Orthorhombic Hf3Pd3Cu2AuIn3 from first principles

Hf3Pd3Cu2AuIn3 was modelled from HfPdCuIn (F-43m; itself a constructed crystal) by replacing 33.3% of the Cu by Au in an ordered pattern.

Our DFT code relaxed the cell in r2SCAN, with our DFT code's soft PAW datasets, plane waves to 500 eV, Gaussian smearing of 0.1 eV. A copy was also relaxed with the hybrid HSE06 (our DFT code) and PBEsol (our DFT code).

Computing times, on virtual CPUs of a shared AMD EPYC server
Method | k-points | One run
r2SCAN (our DFT code) | 7×7×7 | 2.4 min on 2 CPUs
PBEsol (our DFT code) | 7×7×7 | 2.9 min on 1 CPU
r2SCAN+SOC (our DFT code) | 7×7×7 | 2.6 min on 6 CPUs
HSE06 (our DFT code) | 7×7×7 | 2.2 min on 16 CPUs
One run is the wall time to compute the 12-atom cell from scratch, at fixed geometry with those k-points, plus any analysis of its bands, orbitals and charges, which differs between methods.

HSE06 tends to make a metal's bands too wide and its moments too large, so a GGA is often nearer to measurement. The density of states is a broadened average over interpolated bands, and can be 20% or more from the value at the Fermi level itself.

{"space_group": "Imm2 (No. 44)", "abc_angstrom": [4.602, 13.801, 6.552], "angles": [90, 90, 90], "sites": [["Au", "2b", 0.5, 0, 0.2491], ["Cu", "4d", 0, 0.1663, 0.7514], ["Pd", "2b", 0, 0.5, 0.2553], ["Pd", "4d", 0, 0.1667, 0.2462], ["In", "2a", 0, 0, 0.5119], ["In", "4d", 0, 0.3287, 0.4945], ["Hf", "2a", 0, 0, 0.9947], ["Hf", "4d", 0, 0.3315, 0.0023]]}

Method | Formation energy (eV/atom) | Volume per atom (Å³) | Bulk modulus (GPa) | Density of states within 0.4 eV of E_F (states/eV per atom)
r2SCAN | −0.514 | 17.34 | n/a | 0.39
HSE06 | −0.591 | 17.47 | n/a | 0.31
PBEsol | −0.498 | 17.03 | 152 | 0.41

It has no band gap in r2SCAN. It has none in HSE06 either. VdW-DF2 in the program VASP disagrees on the volume per atom, giving 19.21 Å³.

At 0 K, r2SCAN finds no imaginary vibration at the zone centre. Its r2SCAN energy of mixing from HfPdCuIn and HfPdAuIn in the F-43m structure is +6 meV/atom.